Relaxed structures from a DFT study of MoOCl4 adsorbed on α-cristobalite SiO2(101) with 2.4 OSiMe3 and 2.4 OH per nm²

They can include metastable forms and reference structures, such as a clean host or a free molecule. Learned potentials proposed many of the starting structures, and made any amorphous part.

A slab (C12Cl4H48MoO65Si36), relaxed in r2SCAN+rVV10 with the first 40 atoms held:
166
Lattice="12.8567 0 0 -2.0524 12.6918 0 0 0 33" pbc="T T F"
H 7.08 2.814 5
H 3.353 5.987 5
H -0.375 9.16 5
H 8.755 12.333 5
H 1.73 0.184 5.474
H 10.859 3.357 5.474
H 7.132 6.53 5.474
H 3.405 9.703 5.474
O 5.86 1.102 6.332
O 2.133 4.275 6.332
O 11.262 7.448 6.332
O 7.535 10.621 6.332
Si 6.589 2.542 6.355
Si 2.862 5.715 6.355
Si -0.866 8.888 6.355
Si 8.264 12.061 6.355
Si 2.254 0.294 6.843
O 9.267 0.518 6.773
Si 11.383 3.467 6.843
O 5.539 3.691 6.773
Si 7.656 6.64 6.843
O 1.812 6.864 6.773
Si 3.929 9.813 6.843
O 10.941 10.037 6.773
O 0 2.816 6.898
O 9.129 5.989 6.898
O 5.402 9.162 6.898
O 1.675 12.335 6.898
Si 5.232 0.017 7.345
O 2.383 1.84 7.29
Si 1.505 3.19 7.345
O 11.512 5.013 7.29
Si 10.634 6.363 7.345
O 7.785 8.186 7.29
Si 6.907 9.536 7.345
O 4.058 11.358 7.29
O 7.806 2.577 7.414
O 4.078 5.75 7.414
O 0.351 8.923 7.414
O 9.48 12.096 7.414
Si 9.104 1.724 7.832
Si 5.376 4.891 7.848
Si 1.648 8.068 7.841
O 10.411 2.671 7.866
O 6.681 5.845 7.866
O 2.957 9.015 7.866
Si 10.778 11.235 7.855
O -0.774 12.189 7.866
O 5.281 0.636 8.835
O 1.541 3.803 8.844
O 10.685 6.998 8.83
O 6.91 10.149 8.851
O 8.881 1.128 9.307
O 5.183 4.296 9.336
O 1.424 7.484 9.326
O 10.581 10.644 9.346
O 9.575 5.079 10.2
O 2.107 11.414 10.231
Si 4.825 0.195 10.317
O 0.483 1.886 10.281
Si 1.116 3.371 10.342
Si 10.234 6.554 10.314
O 5.838 8.245 10.282
Si 6.485 9.725 10.354
O 11.09 0.583 10.658
Si 9.596 1.177 10.748
O 3.607 6.925 10.696
O 7.36 3.767 10.763
Si 5.85 4.331 10.808
Si 2.113 7.524 10.783
O -0.122 10.099 10.793
Si -1.63 10.673 10.832
O 3.717 1.234 10.861
O 0.006 4.391 10.921
O 9.129 7.584 10.877
O 5.391 10.74 10.983
O 6.089 0.246 11.316
Si 12.549 0.891 11.287
O 9.689 2.689 11.322
O 2.389 3.436 11.332
Si 8.867 4.078 11.26
O 11.5 6.58 11.312
Si 5.078 7.231 11.29
O 7.76 9.767 11.339
Si 1.38 10.427 11.296
O 5.903 5.844 11.388
O 2.198 9.033 11.372
O -1.559 12.187 11.408
O 8.713 0.269 11.731
Si 3.619 2.517 11.841
O 4.974 3.399 11.787
O 1.24 6.606 11.772
O 10.333 9.756 11.815
Si -0.104 5.712 11.851
Si 8.988 8.859 11.869
Si 5.302 12.098 11.868
O 12.462 1.507 12.784
O 8.935 4.699 12.757
O 5.024 7.821 12.801
O 1.43 11.073 12.784
H 12.098 2.39 12.902
H 8.442 5.505 12.936
H 4.611 8.678 12.94
H 1.04 11.942 12.925
O 3.37 1.984 13.336
O -0.305 5.277 13.384
O 8.713 8.326 13.353
O 5.137 11.796 13.439
H 7.67 2.264 13.54
H -0.11 8.37 13.63
H 11.033 7.97 13.797
H 6.029 1.824 14.011
H 9.977 0.716 14.134
H 6.65 6.131 14.13
H 6.351 9.871 14.13
H 3.689 4.962 14.203
C 7.071 1.816 14.337
C -0.857 7.926 14.296
H 0.853 3.477 14.475
Si 7.652 0.084 14.719
H 5.128 4.066 14.693
Si -0.357 6.203 14.775
Si 7.974 8.111 14.823
H 7.897 11.79 14.825
C 9.51 0.094 14.9
Si 3.146 2.625 14.856
C 4.074 4.237 14.925
C 7.337 6.365 14.948
H 2.053 6.747 14.871
H 8.114 5.6 14.999
C 6.56 9.299 15.033
Cl -1.041 11.575 15.025
H 0.841 1.813 15.062
H 7.162 2.467 15.211
C 1.326 2.785 15.172
H -0.914 8.559 15.181
H 5.644 8.774 15.313
H 10.31 5.272 15.432
C 1.322 6.328 15.567
H 3.637 0.383 15.716
H 6.796 10.01 15.825
H 9.79 0.506 15.874
H 4.018 4.698 15.914
C 11.299 5.325 15.89
H 1.703 5.375 15.931
H 6.754 6.286 15.87
Cl 1.632 10.107 15.856
H 9.646 9.455 16.033
C 3.849 1.399 16.069
H 11.638 4.299 16.055
H 3.698 12.007 16.091
H 4.931 1.476 16.176
H 1.143 3.139 16.19
H 10.02 7.738 16.215
C 9.209 8.462 16.169
C 4.77 12.12 16.249
H 1.256 7.01 16.42
H 5.16 11.148 16.547
H 11.206 5.806 16.866
Mo -0.058 11.083 17.037
H 6.966 0.118 17.084
H 3.403 1.528 17.057
H 8.698 8.456 17.136
O -0.912 9.777 17.583
Cl 0.817 0.17 17.894
Cl 1.479 11.478 18.694

A slab (C12Cl4H48MoO65Si36), relaxed in r2SCAN+rVV10 with the first 40 atoms held:
166
Lattice="12.8567 0 0 -2.0524 12.6918 0 0 0 33" pbc="T T F"
H 7.08 2.814 5
H 3.353 5.987 5
H -0.375 9.16 5
H 8.755 12.333 5
H 1.73 0.184 5.474
H 10.859 3.357 5.474
H 7.132 6.53 5.474
H 3.405 9.703 5.474
O 5.86 1.102 6.332
O 2.133 4.275 6.332
O 11.262 7.448 6.332
O 7.535 10.621 6.332
Si 6.589 2.542 6.355
Si 2.862 5.715 6.355
Si -0.866 8.888 6.355
Si 8.264 12.061 6.355
Si 2.254 0.294 6.843
O 9.267 0.518 6.773
Si 11.383 3.467 6.843
O 5.539 3.691 6.773
Si 7.656 6.64 6.843
O 1.812 6.864 6.773
Si 3.929 9.813 6.843
O 10.941 10.037 6.773
O 0 2.816 6.898
O 9.129 5.989 6.898
O 5.402 9.162 6.898
O 1.675 12.335 6.898
Si 5.232 0.017 7.345
O 2.383 1.84 7.29
Si 1.505 3.19 7.345
O 11.512 5.013 7.29
Si 10.634 6.363 7.345
O 7.785 8.186 7.29
Si 6.907 9.536 7.345
O 4.058 11.358 7.29
O 7.806 2.577 7.414
O 4.078 5.75 7.414
O 0.351 8.923 7.414
O 9.48 12.096 7.414
Si 9.104 1.724 7.832
Si 5.377 4.892 7.847
Si 1.647 8.067 7.838
O 10.411 2.671 7.866
O 6.681 5.846 7.866
O 2.956 9.015 7.867
Si 10.779 11.234 7.857
O -0.774 12.191 7.865
O 5.27 0.628 8.838
O 1.537 3.805 8.842
O 10.684 7.003 8.828
O 6.915 10.161 8.846
O 8.874 1.134 9.309
O 5.184 4.302 9.337
O 1.419 7.468 9.317
O 10.603 10.636 9.35
O 9.569 5.086 10.196
Si 4.809 0.231 10.334
O 0.489 1.896 10.298
Si 1.112 3.386 10.342
Si 10.224 6.562 10.309
O 5.799 8.273 10.253
Si 6.467 9.743 10.342
O 2.074 11.456 10.277
O 11.086 0.599 10.65
Si 9.592 1.187 10.748
O 3.6 6.903 10.697
O 7.356 3.775 10.769
Si 5.853 4.357 10.807
Si 2.11 7.515 10.772
Si -1.634 10.677 10.849
O 3.732 1.31 10.851
O -0.011 4.406 10.904
O 9.113 7.593 10.863
O -0.127 10.092 10.863
O 5.377 10.765 10.966
O 6.088 0.278 11.317
Si 12.542 0.9 11.293
O 9.685 2.699 11.325
O 2.377 3.482 11.337
Si 8.864 4.088 11.26
O 11.484 6.594 11.314
Si 5.071 7.246 11.27
O 2.208 9.029 11.339
O 7.732 9.764 11.342
Si 1.388 10.43 11.323
O 5.928 5.88 11.363
O -1.584 12.19 11.415
O 8.712 0.279 11.736
O 4.965 3.465 11.809
Si -0.119 5.72 11.84
O 1.225 6.618 11.772
O 10.309 9.761 11.819
Si 3.616 2.572 11.851
Si 8.966 8.861 11.861
Si 5.293 12.117 11.859
O 12.434 1.515 12.79
O 8.935 4.716 12.754
O 5.019 7.848 12.779
O 1.49 11.155 12.766
H 12.081 2.404 12.895
H 8.444 5.526 12.924
H 4.638 8.723 12.898
O 8.691 8.315 13.343
O 3.371 2.071 13.35
O -0.323 5.28 13.374
O 5.128 11.794 13.429
H 7.63 2.259 13.54
H -0.16 8.344 13.577
H 1.356 10.664 13.582
H 10.988 7.968 13.809
H 5.995 1.818 14.031
H 6.621 6.115 14.107
H 6.344 9.878 14.128
H 9.957 0.729 14.159
C 7.042 1.809 14.343
C -0.889 7.925 14.28
H 3.726 4.989 14.351
H 0.841 3.503 14.491
Si 7.63 0.079 14.714
H 5.133 4.05 14.848
Si -0.38 6.203 14.763
Si 7.944 8.095 14.807
H 7.876 11.793 14.826
C 9.486 0.095 14.913
Si 3.128 2.636 14.883
C 7.302 6.351 14.93
H 2.027 6.76 14.857
H 0.819 1.831 15.042
H 8.077 5.586 14.986
C 6.54 9.293 15.025
Cl -1.056 11.596 14.983
C 4.076 4.231 15.057
H 7.145 2.458 15.218
C 1.304 2.799 15.183
H -0.912 8.574 15.155
H 5.616 8.775 15.292
H 10.289 5.273 15.427
H 3.561 0.356 15.644
C 1.299 6.337 15.554
H 6.711 6.275 15.848
H 6.778 9.992 15.827
H 9.757 0.493 15.895
C 11.279 5.327 15.882
H 1.685 5.386 15.912
Cl 1.565 10.082 15.872
H 11.62 4.301 16.047
H 9.608 9.437 16.024
C 3.792 1.346 16.055
H 3.998 4.653 16.062
H 3.673 11.958 16.061
H 4.873 1.394 16.178
H 1.105 3.134 16.205
H 9.998 7.722 16.192
C 9.18 8.439 16.154
C 4.74 12.098 16.235
H 1.232 7.017 16.409
H 5.15 11.138 16.545
H 11.189 5.81 16.858
H 3.337 1.448 17.042
Mo -0.155 11.144 17.025
H 6.905 0.103 17.07
H 8.673 8.422 17.123
O -1.025 9.85 17.567
Cl 0.725 0.226 17.858
Cl 1.397 11.489 18.668

A slab (C12Cl4H48MoO65Si36), relaxed in r2SCAN+rVV10 with the first 40 atoms held:
166
Lattice="12.8567 0 0 -2.0524 12.6918 0 0 0 33" pbc="T T F"
H 7.08 2.814 5
H 3.353 5.987 5
H -0.375 9.16 5
H 8.755 12.333 5
H 1.73 0.184 5.474
H 10.859 3.357 5.474
H 7.132 6.53 5.474
H 3.405 9.703 5.474
O 5.86 1.102 6.332
O 2.133 4.275 6.332
O 11.262 7.448 6.332
O 7.535 10.621 6.332
Si 6.589 2.542 6.355
Si 2.862 5.715 6.355
Si -0.866 8.888 6.355
Si 8.264 12.061 6.355
Si 2.254 0.294 6.843
O 9.267 0.518 6.773
Si 11.383 3.467 6.843
O 5.539 3.691 6.773
Si 7.656 6.64 6.843
O 1.812 6.864 6.773
Si 3.929 9.813 6.843
O 10.941 10.037 6.773
O 0 2.816 6.898
O 9.129 5.989 6.898
O 5.402 9.162 6.898
O 1.675 12.335 6.898
Si 5.232 0.017 7.345
O 2.383 1.84 7.29
Si 1.505 3.19 7.345
O 11.512 5.013 7.29
Si 10.634 6.363 7.345
O 7.785 8.186 7.29
Si 6.907 9.536 7.345
O 4.058 11.358 7.29
O 7.806 2.577 7.414
O 4.078 5.75 7.414
O 0.351 8.923 7.414
O 9.48 12.096 7.414
Si 9.104 1.724 7.832
Si 5.376 4.891 7.847
Si 1.648 8.068 7.841
O 10.411 2.671 7.866
O 6.681 5.845 7.866
O 2.957 9.015 7.866
Si 10.778 11.235 7.855
O -0.774 12.189 7.866
O 5.281 0.635 8.835
O 1.54 3.803 8.844
O 10.684 6.999 8.83
O 6.91 10.149 8.851
O 8.883 1.127 9.308
O 5.183 4.296 9.335
O 1.424 7.484 9.326
O 10.581 10.643 9.346
O 9.59 5.071 10.198
O 2.119 11.405 10.229
Si 4.833 0.187 10.318
O 0.497 1.877 10.28
Si 1.124 3.365 10.343
Si 10.242 6.548 10.314
O 5.852 8.236 10.282
Si 6.492 9.719 10.354
O 11.098 0.585 10.654
Si 9.602 1.172 10.747
O 3.614 6.926 10.686
O 7.366 3.769 10.753
Si 5.855 4.327 10.805
Si 2.118 7.52 10.781
O -0.117 10.098 10.784
Si -1.627 10.668 10.83
O 3.724 1.22 10.87
O 0.012 4.378 10.931
O 9.135 7.571 10.887
O 5.396 10.726 10.99
O 6.101 0.239 11.312
Si 12.556 0.887 11.286
O 9.688 2.682 11.326
O 2.402 3.431 11.327
Si 8.873 4.075 11.257
O 11.513 6.576 11.305
Si 5.083 7.227 11.288
O 7.773 9.763 11.332
Si 1.384 10.422 11.293
O 5.902 5.838 11.393
O 2.199 9.027 11.376
O -1.558 12.18 11.412
O 8.724 0.255 11.727
Si 3.629 2.51 11.841
O 4.986 3.387 11.783
O 1.253 6.594 11.769
O 10.343 9.745 11.813
Si -0.096 5.706 11.851
Si 8.994 8.853 11.87
Si 5.311 12.089 11.868
O 12.469 1.507 12.782
O 8.935 4.699 12.752
O 5.021 7.821 12.798
O 1.43 11.071 12.78
H 12.114 2.394 12.895
H 8.446 5.509 12.926
H 4.609 8.68 12.93
H 1.024 11.933 12.921
O 3.378 1.986 13.338
O -0.302 5.282 13.387
O 8.713 8.33 13.356
O 5.145 11.793 13.44
H 7.689 2.252 13.526
H -0.113 8.377 13.615
H 11.033 7.971 13.802
H 6.049 1.828 14.014
H 9.997 0.696 14.134
H 6.661 6.118 14.138
H 6.343 9.858 14.138
H 3.707 4.965 14.195
C 7.094 1.814 14.331
C -0.852 7.934 14.291
H 0.868 3.487 14.479
Si 7.667 0.081 14.718
H 5.145 4.067 14.683
Si -0.342 6.215 14.774
H 2.068 6.762 14.844
Si 7.975 8.107 14.826
H 7.902 11.77 14.827
C 9.524 0.079 14.9
Si 3.161 2.631 14.857
C 4.092 4.242 14.918
H 8.136 5.598 14.992
C 7.353 6.356 14.951
C 6.552 9.283 15.039
Cl -1.03 11.601 15.012
H 0.853 1.823 15.065
H 7.197 2.471 15.199
C 1.341 2.794 15.176
H -0.904 8.574 15.172
H 5.638 8.75 15.311
H 10.331 5.287 15.456
C 1.344 6.344 15.549
H 3.658 0.39 15.715
H 6.779 9.99 15.836
Cl 1.635 10.117 15.839
H 9.807 0.489 15.875
H 4.042 4.707 15.906
C 11.325 5.343 15.905
H 1.729 5.393 15.911
H 6.777 6.27 15.878
H 9.635 9.467 16.034
C 3.868 1.406 16.069
H 11.666 4.319 16.075
H 3.712 11.994 16.086
H 4.949 1.485 16.173
H 1.158 3.148 16.194
H 10.031 7.755 16.21
C 9.21 8.468 16.168
C 4.781 12.124 16.25
H 1.286 7.029 16.401
H 5.183 11.162 16.567
H 11.239 5.833 16.878
Mo -0.05 11.097 17.023
H 6.96 0.136 17.077
H 3.424 1.533 17.058
H 8.703 8.454 17.138
O -0.911 9.794 17.563
Cl 0.833 0.186 17.888
Cl 1.488 11.478 18.681

A slab (C12Cl4H48MoO65Si36), relaxed in r2SCAN+rVV10 with the first 40 atoms held:
166
Lattice="12.8567 0 0 -2.0524 12.6918 0 0 0 33" pbc="T T F"
H 7.08 2.814 5
H 3.353 5.987 5
H -0.375 9.16 5
H 8.755 12.333 5
H 1.73 0.184 5.474
H 10.859 3.357 5.474
H 7.132 6.53 5.474
H 3.405 9.703 5.474
O 5.86 1.102 6.332
O 2.133 4.275 6.332
O 11.262 7.448 6.332
O 7.535 10.621 6.332
Si 6.589 2.542 6.355
Si 2.862 5.715 6.355
Si -0.866 8.888 6.355
Si 8.264 12.061 6.355
Si 2.254 0.294 6.843
O 9.267 0.518 6.773
Si 11.383 3.467 6.843
O 5.539 3.691 6.773
Si 7.656 6.64 6.843
O 1.812 6.864 6.773
Si 3.929 9.813 6.843
O 10.941 10.037 6.773
O 0 2.816 6.898
O 9.129 5.989 6.898
O 5.402 9.162 6.898
O 1.675 12.335 6.898
Si 5.232 0.017 7.345
O 2.383 1.84 7.29
Si 1.505 3.19 7.345
O 11.512 5.013 7.29
Si 10.634 6.363 7.345
O 7.785 8.186 7.29
Si 6.907 9.536 7.345
O 4.058 11.358 7.29
O 7.806 2.577 7.414
O 4.078 5.75 7.414
O 0.351 8.923 7.414
O 9.48 12.096 7.414
Si 9.104 1.72 7.841
Si 5.376 4.892 7.844
Si 1.648 8.07 7.835
O 10.41 2.671 7.867
O 6.682 5.844 7.866
O 2.958 9.015 7.865
Si 10.777 11.234 7.853
O -0.774 12.19 7.865
O 5.28 0.635 8.838
O 10.671 6.996 8.83
O 6.973 10.154 8.839
O 1.497 3.801 8.857
O 8.895 1.121 9.323
O 5.172 4.296 9.329
O 1.416 7.49 9.316
O 10.586 10.633 9.341
O 9.64 5.058 10.249
O 5.901 8.208 10.215
O 2.1 11.404 10.21
Si 4.83 0.177 10.318
O 0.467 1.898 10.316
Si 10.262 6.549 10.324
Si 6.524 9.695 10.318
Si 1.115 3.378 10.375
O 3.642 6.942 10.612
O 11.085 0.574 10.714
O 7.38 3.783 10.698
Si 2.149 7.53 10.75
Si 9.582 1.151 10.782
Si 5.866 4.328 10.787
O -0.115 10.078 10.792
Si -1.62 10.662 10.824
O 3.731 1.206 10.896
O 9.146 7.559 10.909
O 5.395 10.711 10.867
O 0.034 4.378 11.056
Si 5.105 7.231 11.233
O 6.097 0.201 11.316
Si 12.558 0.877 11.314
O 2.428 3.426 11.315
Si 8.866 4.066 11.271
O 11.556 6.616 11.279
Si 1.389 10.418 11.286
O 9.654 2.659 11.37
O 5.903 5.835 11.383
O 2.223 9.033 11.355
O 7.76 9.741 11.35
O -1.536 12.178 11.388
O 1.31 6.594 11.744
O 8.7 0.22 11.755
Si 3.652 2.513 11.846
O 5.019 3.373 11.767
O 10.334 9.757 11.809
Si 5.304 12.014 11.821
Si -0.069 5.766 11.89
Si 8.998 8.847 11.884
O 5.017 7.868 12.721
O 12.517 1.451 12.83
O 8.86 4.673 12.773
H 4.65 8.752 12.827
O 1.443 11.069 12.774
H 8.471 5.54 12.918
H 1.052 11.94 12.9
H 12.101 2.303 12.994
H 0.01 8.625 13.237
O 5.108 11.525 13.339
O 3.428 2.026 13.361
O 8.728 8.326 13.372
O -0.289 5.547 13.471
H 7.589 1.874 13.799
H 5.852 1.585 13.941
H 11.252 8.342 13.873
C -0.546 8.321 14.127
H 4.15 4.98 14.171
H 2.437 6.95 14.163
H 1.158 3.938 14.273
C 6.812 1.447 14.441
H 6.309 9.671 14.53
H 5.446 3.911 14.708
Si 0.027 6.648 14.699
H 9.615 0.036 14.777
Si 5.134 12.35 14.784
H 0.877 2.325 14.915
Si 3.264 2.758 14.852
C 4.419 4.222 14.911
H 7.346 5.858 14.864
Si 8.239 8.162 14.948
H -0.364 9.082 14.89
C 1.483 3.225 15.03
H 5.775 8.061 14.996
Cl 10.583 2.845 15.097
H 9.098 5.799 15.083
C 1.851 6.76 15.064
C 6.52 8.832 15.194
H 6.809 2.031 15.365
C 8.194 6.345 15.356
H 2.917 11.492 15.429
H 2.243 5.863 15.543
C 6.856 12.325 15.506
H 2.017 7.599 15.746
H 9.612 10.096 15.651
H 7.217 11.355 15.843
H 4.399 4.701 15.894
C 3.913 11.474 15.875
Cl 12.31 0.323 16.024
H 3.077 0.595 16.025
H 1.277 3.653 16.014
C 9.437 9.087 16.033
H 4.21 10.428 15.982
H 10.914 6.006 16.09
H 10.404 8.588 16.107
H 4.716 1.232 16.194
C 3.663 1.507 16.166
C -0.863 6.068 16.225
H 6.397 9.172 16.225
H 8.872 0.296 16.379
H 8.044 6.218 16.432
H -0.507 5.081 16.527
H 3.853 11.912 16.873
H 9.031 9.181 17.044
Mo 11.001 1.842 17.113
H 3.398 1.915 17.146
H -0.667 6.756 17.052
Cl 8.992 2.738 17.802
O 12.112 2.853 17.8
Cl 10.68 0.249 18.738

A slab (C12H48O64Si36), relaxed in r2SCAN+rVV10 with the first 40 atoms held:
160
Lattice="12.8567 0 0 -2.0524 12.6918 0 0 0 29" pbc="T T F"
H 7.08 2.814 5
H 3.353 5.987 5
H -0.375 9.16 5
H 8.755 12.333 5
H 1.73 0.184 5.474
H 10.859 3.357 5.474
H 7.132 6.53 5.474
H 3.405 9.703 5.474
O 5.86 1.102 6.332
O 2.133 4.275 6.332
O 11.262 7.448 6.332
O 7.535 10.621 6.332
Si 6.589 2.542 6.355
Si 2.862 5.715 6.355
Si -0.866 8.888 6.355
Si 8.264 12.061 6.355
Si 2.254 0.294 6.843
O 9.267 0.518 6.773
Si 11.383 3.467 6.843
O 5.539 3.691 6.773
Si 7.656 6.64 6.843
O 1.812 6.864 6.773
Si 3.929 9.813 6.843
O 10.941 10.037 6.773
O 0 2.816 6.898
O 9.129 5.989 6.898
O 5.402 9.162 6.898
O 1.675 12.335 6.898
Si 5.232 0.017 7.345
O 2.383 1.84 7.29
Si 1.505 3.19 7.345
O 11.512 5.013 7.29
Si 10.634 6.363 7.345
O 7.785 8.186 7.29
Si 6.907 9.536 7.345
O 4.058 11.358 7.29
O 7.806 2.577 7.414
O 4.078 5.75 7.414
O 0.351 8.923 7.414
O 9.48 12.096 7.414
Si 9.104 1.722 7.835
Si 5.376 4.891 7.847
Si 1.649 8.069 7.839
O 10.41 2.671 7.866
O 6.681 5.844 7.866
O 2.957 9.016 7.865
Si 10.778 11.235 7.854
O -0.774 12.19 7.865
O 5.282 0.634 8.837
O 10.676 7 8.829
O 6.939 10.15 8.846
O 1.519 3.8 8.851
O 8.881 1.122 9.31
O 5.179 4.294 9.333
O 1.432 7.486 9.323
O 10.587 10.64 9.344
O 9.611 5.064 10.218
O 2.121 11.404 10.234
Si 4.84 0.183 10.321
O 0.488 1.885 10.302
Si 10.25 6.548 10.317
O 5.881 8.221 10.257
Si 6.512 9.707 10.34
Si 1.123 3.369 10.36
O 11.095 0.575 10.654
O 7.375 3.764 10.727
O 3.636 6.935 10.67
Si 9.597 1.159 10.752
Si 5.864 4.321 10.797
Si 2.14 7.525 10.771
O -0.109 10.096 10.787
Si -1.619 10.667 10.828
O 3.734 1.213 10.885
O 9.139 7.562 10.9
O 5.4 10.717 10.938
O 0.024 4.374 10.995
O 6.112 0.227 11.312
Si 12.55 0.88 11.295
O 9.684 2.669 11.334
O 2.418 3.428 11.323
Si 8.873 4.064 11.258
O 11.536 6.596 11.286
Si 5.107 7.224 11.272
O 7.774 9.754 11.341
Si 1.391 10.422 11.301
O 5.915 5.831 11.387
O 2.21 9.028 11.373
O -1.553 12.179 11.407
O 8.726 0.237 11.737
Si 3.642 2.509 11.847
O 5.003 3.38 11.78
O 1.283 6.592 11.757
O 10.348 9.744 11.807
Si 5.318 12.056 11.847
Si -0.082 5.736 11.867
Si 9.002 8.85 11.876
O 12.449 1.484 12.797
O 8.906 4.674 12.76
O 5.052 7.831 12.776
O 1.431 11.062 12.791
H 12.069 2.36 12.911
H 8.459 5.51 12.922
H 4.673 8.707 12.902
H 1.08 11.949 12.918
O 3.396 1.995 13.35
O -0.302 5.419 13.428
O 8.733 8.334 13.367
H 0.025 8.507 13.414
O 5.142 11.677 13.399
H 7.661 2.115 13.645
H 11.197 8.225 13.848
H 5.973 1.713 13.964
H 3.906 4.958 14.174
C -0.636 8.161 14.213
H 9.886 0.32 14.299
H 6.397 9.86 14.349
C 6.982 1.665 14.375
H 0.949 3.642 14.396
H 6.902 6.033 14.447
H 2.288 6.826 14.479
H 5.27 3.972 14.698
Si -0.142 6.447 14.74
Si 5.443 12.606 14.757
Si 3.192 2.672 14.861
C 4.228 4.221 14.913
Si 8.112 8.137 14.89
H 0.844 2.007 15.047
H -0.528 8.868 15.039
C 1.378 2.956 15.127
H 8.521 5.647 15.07
C 7.685 6.343 15.147
H 5.68 8.465 15.148
C 6.552 9.12 15.133
C 7.266 12.618 15.146
H 7.017 2.29 15.272
C 1.629 6.539 15.302
H 7.665 11.633 15.39
H 1.994 5.602 15.719
H 10.595 5.684 15.771
H 3.386 11.753 15.806
H 4.194 4.702 15.894
H 9.68 9.754 15.908
H 3.313 0.467 15.972
H 9.508 0.583 16
H 4.85 1.321 16.132
C 3.769 1.447 16.132
H 1.196 3.364 16.125
C 11.643 5.717 16.073
H 1.718 7.307 16.076
H 10.28 8.111 16.13
C 9.381 8.723 16.12
H 6.597 9.647 16.088
C 4.429 11.841 16.115
H 7.261 6.232 16.15
H 11.959 4.692 16.279
H 4.788 10.839 16.351
H 11.711 6.283 17.004
H 4.461 12.435 17.032
H 3.473 1.785 17.129
H 8.95 8.703 17.125
